Relaxed surfaces of NiMoO4 (P2/c)

Miller indices refer to the conventional cell with roughly a = 4.6 Å, b = 5.7 Å, c = 4.9 Å, beta = 90.4°. A slab's termination, or an adsorbate's site, needn't be the most stable one. Unless it was free, the lattice is the bulk crystal's, which may come from another functional.

A (010) slab (8 Mo, 8 Ni and 32 O atoms), relaxed in r2SCAN+rVV10:
48
Lattice="4.8586 0 0 -0.1365 9.1664 0 0 0 24.5424" pbc="T T F"
O 2.744 1.128 7.324
O 4.476 3.455 7.324
O 2.676 5.711 7.325
O 4.407 8.038 7.325
Ni 1.181 2.292 7.731
Ni 1.112 6.875 7.731
Mo 3.644 0 8.352
Mo 3.576 4.583 8.352
O 0.286 1.043 8.862
O 2.075 3.541 8.862
O 0.218 5.626 8.862
O 2.006 8.124 8.862
O 2.73 1.011 10.066
O 4.49 3.573 10.066
O 2.662 5.594 10.066
O 4.421 8.156 10.066
Mo 1.215 0 10.527
Mo 1.146 4.583 10.527
Ni 3.61 2.292 11.366
Ni 3.542 6.875 11.366
O 0.43 1.191 11.61
O 1.931 3.392 11.61
O 0.361 5.775 11.61
O 1.863 7.975 11.61
O 2.859 1.191 12.933
O 4.361 3.392 12.933
O 2.791 5.775 12.933
O 4.292 7.975 12.933
Ni 1.181 2.292 13.176
Ni 1.112 6.875 13.176
Mo 3.644 0 14.016
Mo 3.576 4.583 14.016
O 0.301 1.011 14.477
O 2.06 3.573 14.477
O 0.232 5.594 14.477
O 1.992 8.156 14.477
O 2.716 1.043 15.681
O 4.504 3.541 15.681
O 2.648 5.626 15.681
O 4.436 8.124 15.681
Mo 1.215 0 16.19
Mo 1.146 4.583 16.19
Ni 3.61 2.292 16.811
Ni 3.542 6.875 16.811
O 0.315 1.128 17.218
O 2.046 3.455 17.218
O 0.247 5.711 17.218
O 1.978 8.038 17.218

A (11-1) slab (16 Mo, 16 Ni and 64 O atoms), relaxed in r2SCAN+rVV10:
96
Lattice="7.4643 0 0 1.0503 11.8314 0 0 0 27.0437" pbc="T T F"
O 4.117 5.845 7.823
O 8.374 11.761 7.823
O 5.551 1.684 8.219
O 2.344 7.6 8.219
O 2.937 2.298 8.574
O 7.194 8.213 8.574
O 0.289 2.809 9.027
O 0.748 5.468 9.023
O 4.546 8.724 9.027
O 5.005 11.383 9.023
Ni 1.916 3.85 9.102
Ni 6.173 9.766 9.102
Mo 7.425 0.966 9.164
Mo 4.218 6.882 9.164
Mo 4.225 1.365 9.314
Mo 1.017 7.28 9.314
Ni 6.582 4.342 9.602
Ni 3.375 10.257 9.602
O 1.419 0.188 9.935
O 5.676 6.103 9.935
O 4.978 3.269 10.154
O 1.771 9.185 10.154
O 6.146 0.657 10.428
O 2.939 6.573 10.428
O 2.442 3.887 10.964
O 6.699 9.803 10.964
O 3.639 1.474 11.173
O 7.897 7.39 11.173
O 7.288 4.502 11.441
O 4.081 10.417 11.441
Ni 2.097 0.343 11.83
Ni 6.355 6.258 11.83
Mo 4.322 3.306 11.913
Mo 1.115 9.221 11.913
O 0.778 1.887 11.966
O 5.035 7.802 11.966
O 4.637 5.058 12.183
O 1.43 10.974 12.183
Mo 1.134 3.612 12.303
Mo 5.391 9.528 12.303
Ni 6.592 0.718 12.377
Ni 3.385 6.633 12.377
O 5.667 2.486 12.767
O 2.46 8.401 12.767
O 1.811 5.563 13.009
O 6.069 11.479 13.009
O 2.958 3.1 13.232
O 7.215 9.016 13.232
O 2.527 0.312 13.811
O 6.785 6.228 13.811
O 0.467 3.765 14.035
O 4.724 9.68 14.035
O 7.283 0.927 14.277
O 4.076 6.842 14.277
Ni 6.357 2.695 14.667
Mo 1.144 5.716 14.741
Ni 3.15 8.611 14.667
Mo 5.402 11.632 14.741
O 5.106 4.27 14.86
O 1.899 10.186 14.86
Mo 1.164 0.107 15.13
O 4.707 1.526 15.078
Mo 5.421 6.023 15.13
O 1.5 7.442 15.078
Ni 3.388 3.07 15.214
Ni 7.645 8.985 15.214
O 2.455 4.827 15.602
O 6.712 10.742 15.602
O 1.846 1.938 15.871
O 6.103 7.854 15.871
O 7.301 5.441 16.08
O 4.094 11.356 16.08
O 6.804 2.755 16.616
O 3.597 8.671 16.616
O 0.508 0.144 16.89
O 4.765 6.059 16.89
O 4.067 3.225 17.109
O 0.86 9.14 17.109
Ni 3.16 4.986 17.442
Ni 7.417 10.902 17.442
Mo 1.261 2.048 17.729
Mo 5.518 7.963 17.73
Mo 5.525 2.446 17.88
Ni 7.827 5.478 17.942
Mo 2.318 8.362 17.88
Ni 4.62 11.394 17.942
O 5.197 0.604 18.017
O 1.53 3.86 18.021
O 1.99 6.52 18.017
O 5.788 9.776 18.021
O 2.548 1.115 18.47
O 6.806 7.031 18.47
O 7.398 1.728 18.825
O 4.191 7.644 18.825
O 5.626 3.483 19.221
O 2.419 9.399 19.221

A (120) slab (12 Mo, 12 Ni and 48 O atoms), relaxed in r2SCAN+rVV10:
72
Lattice="4.8586 0 0 -0.1365 10.7765 0 0 0 29.1158" pbc="T T F"
O 2.922 6.693 7.164
O 2.963 1.511 7.296
O 0.574 10.556 7.374
Ni 3.722 3.07 8.072
Mo 1.604 0.889 8.268
O 4.403 4.785 8.529
O 0.565 2.366 8.571
Mo 3.61 6.494 8.679
O 0.223 7.493 8.722
Ni 1.159 4.054 9.499
O 2.02 5.747 9.714
O 2.726 8.053 9.718
O 2.177 0.064 9.788
O 2.882 2.904 9.82
Ni 3.562 9.692 10.331
Mo 1.164 7.309 10.648
O 4.504 0.773 10.887
O 4.544 6.284 10.914
O 0.416 8.969 10.938
O 0.343 3.476 11.173
Mo 3.68 2.289 11.354
Ni 1.164 10.691 11.688
O 2.156 1.71 12.187
O 2.728 4.173 12.177
O 1.978 6.994 12.237
O 2.831 9.713 12.161
Ni 3.621 5.944 12.629
Mo 1.217 3.581 13.029
O 4.515 2.405 13.205
O 0.433 5.128 13.412
O 4.397 7.688 13.385
O 0.273 10.374 13.497
Mo 3.596 9.239 13.728
Ni 1.215 6.889 14.133
O 2.799 0.282 14.53
O 2.881 5.861 14.536
O 1.976 3.074 14.582
O 2.059 8.652 14.588
Ni 3.642 2.045 14.985
Mo 1.124 10.472 15.39
O 4.448 9.337 15.621
O 0.461 1.246 15.733
O 4.424 3.806 15.706
O 0.342 6.53 15.913
Mo 3.641 5.353 16.089
Ni 1.236 2.991 16.489
O 2.879 1.94 16.881
O 2.129 4.761 16.941
O 2.702 7.225 16.931
O 1.89 9.998 16.957
Ni 3.556 9.02 17.43
Mo 1.178 6.646 17.764
O 4.514 5.458 17.945
O 0.313 2.65 18.204
O 0.353 8.161 18.231
O 4.305 10.742 18.179
Mo 3.693 1.626 18.47
Ni 1.159 10.019 18.787
O 1.975 6.031 19.298
O 2.68 8.87 19.33
O 2.131 0.882 19.4
O 2.837 3.187 19.404
Ni 3.698 4.881 19.619
O 4.635 1.442 20.396
Mo 1.247 2.44 20.439
O 4.292 6.569 20.547
O 0.454 4.149 20.589
Mo 3.253 8.045 20.85
Ni 1.135 5.864 21.046
O 4.147 9.155 21.744
O 1.895 7.424 21.822
O 1.935 2.241 21.954

A (111) slab (16 Mo, 16 Ni and 64 O atoms), relaxed in r2SCAN+rVV10:
96
Lattice="7.4643 0 0 -1.228 11.7014 0 0 0 26.3861" pbc="T T F"
O 6.904 0.987 7.229
O 2.558 6.838 7.229
O 3.853 2.822 8.143
O -0.493 8.672 8.143
O 4.33 0.082 8.153
O -0.016 5.933 8.153
O 4.857 5.815 8.62
O 0.511 11.666 8.62
Mo -0.077 0.995 8.833
Mo 3.197 1.295 8.769
O 1.33 2.365 8.775
Ni 0.904 4.275 8.788
Mo 3.041 6.846 8.833
Mo 6.315 7.146 8.769
O 4.448 8.216 8.775
Ni 4.022 10.126 8.788
Ni 5.239 3.897 9.158
Ni 0.892 9.748 9.158
O 2.438 5.175 9.493
O 5.557 11.026 9.493
O 6.119 2.066 9.625
O 1.773 7.917 9.625
O 6.998 4.404 10.173
O 2.652 10.254 10.173
O 3.501 1.385 10.515
O 6.619 7.236 10.515
O 4.426 3.855 10.932
O 0.08 9.706 10.932
O 0.679 0.706 11.104
O 3.797 6.557 11.104
Ni 5.212 2.008 11.458
Ni 0.866 7.859 11.458
O 1.767 3.53 11.597
Mo 3.124 4.934 11.586
O 4.885 9.38 11.597
Mo 6.242 10.785 11.586
O 5.624 0.059 11.845
O 1.277 5.91 11.845
Mo -0.047 4.535 11.926
Mo 3.071 10.386 11.926
Ni 2.222 1.605 12.042
Ni 5.34 7.455 12.042
O 6.749 2.855 12.436
O 2.403 8.706 12.436
O 6.091 5.553 12.587
O 1.745 11.404 12.587
O 3.939 2.155 13.043
O -0.407 8.006 13.043
O 3.437 4.961 13.343
O -0.909 10.812 13.343
O 1.284 1.563 13.799
O 4.402 7.414 13.799
O 0.627 4.261 13.951
O 3.745 10.112 13.95
Ni 5.154 5.511 14.344
Ni 0.807 11.362 14.344
O 6.098 1.206 14.541
Mo -0.042 2.581 14.46
O 1.752 7.057 14.541
Mo 3.076 8.431 14.46
Mo 4.251 2.182 14.8
O 5.609 3.587 14.79
Mo -0.095 8.033 14.8
O 1.262 9.437 14.79
Ni 2.163 5.108 14.928
Ni 5.281 10.959 14.928
O 3.579 0.559 15.282
O 6.697 6.41 15.282
O 2.949 3.261 15.455
O 6.068 9.112 15.455
O 3.874 5.731 15.871
O -0.472 11.582 15.871
O 0.377 2.713 16.213
O 3.495 8.563 16.213
O 1.257 5.05 16.761
O 4.375 10.9 16.761
O 4.937 1.941 16.893
O 0.591 7.792 16.893
Ni 2.137 3.219 17.228
Ni 5.255 9.07 17.228
Mo 4.335 0.27 17.553
Ni 6.472 2.841 17.598
O 6.046 4.751 17.611
Mo 4.179 5.821 17.617
Mo -0.012 6.121 17.553
Ni 2.125 8.692 17.598
O 1.7 10.602 17.611
Mo -0.167 11.672 17.617
O 2.519 1.301 17.766
O 5.637 7.152 17.766
O -0.073 1.183 18.234
O 3.523 4.295 18.243
O 3.045 7.034 18.234
O -0.824 10.145 18.243
O 4.818 0.278 19.157
O 0.471 6.129 19.157

A (010) slab (12 Mo, 12 Ni and 48 O atoms), relaxed in r2SCAN+rVV10 with the first 36 atoms held:
72
Lattice="4.8586 0 0 -0.1365 9.1664 0 0 0 30.2089" pbc="T T F"
Ni 3.61 2.292 11.359
Ni 3.542 6.875 11.359
O 0.438 1.181 11.586
O 1.923 3.402 11.586
O 0.369 5.764 11.586
O 1.855 7.985 11.586
O 2.867 1.181 12.957
O 4.353 3.402 12.957
O 2.799 5.764 12.957
O 4.284 7.985 12.957
Ni 1.181 2.292 13.183
Ni 1.112 6.875 13.183
Mo 3.644 0 14.049
Mo 3.576 4.583 14.049
O 0.308 1.015 14.497
O 2.053 3.568 14.497
O 0.239 5.599 14.497
O 1.985 8.151 14.497
O 2.737 1.015 15.712
O 4.483 3.568 15.712
O 2.669 5.599 15.712
O 4.414 8.151 15.712
Mo 1.215 0 16.16
Mo 1.146 4.583 16.16
Ni 3.61 2.292 17.026
Ni 3.542 6.875 17.026
O 0.438 1.181 17.252
O 1.923 3.402 17.252
O 0.369 5.764 17.252
O 1.855 7.985 17.252
O 2.867 1.181 18.623
O 4.353 3.402 18.623
O 2.799 5.764 18.623
O 4.284 7.985 18.623
Ni 1.181 2.292 18.85
Ni 1.112 6.875 18.85
O 2.745 1.128 7.304
O 4.475 3.455 7.304
O 2.676 5.711 7.304
O 4.407 8.038 7.304
Ni 1.181 2.292 7.707
Ni 1.112 6.875 7.707
Mo 3.644 0 8.332
Mo 3.576 4.583 8.332
O 0.288 1.042 8.838
O 2.073 3.541 8.838
O 0.22 5.625 8.838
O 2.005 8.125 8.838
O 2.735 1.014 10.048
O 4.485 3.569 10.048
O 2.667 5.597 10.048
O 4.416 8.153 10.048
Mo 1.215 0 10.497
Mo 1.146 4.583 10.497
Mo 3.644 0 19.712
Mo 3.576 4.583 19.712
O 0.306 1.014 20.161
O 2.055 3.569 20.161
O 0.237 5.597 20.161
O 1.987 8.153 20.161
O 2.717 1.042 21.371
O 4.502 3.541 21.371
O 2.649 5.625 21.371
O 4.434 8.125 21.371
Mo 1.215 0 21.877
Mo 1.146 4.583 21.877
Ni 3.61 2.292 22.502
Ni 3.542 6.875 22.502
O 0.315 1.128 22.905
O 2.046 3.455 22.905
O 0.247 5.711 22.905
O 1.977 8.038 22.905
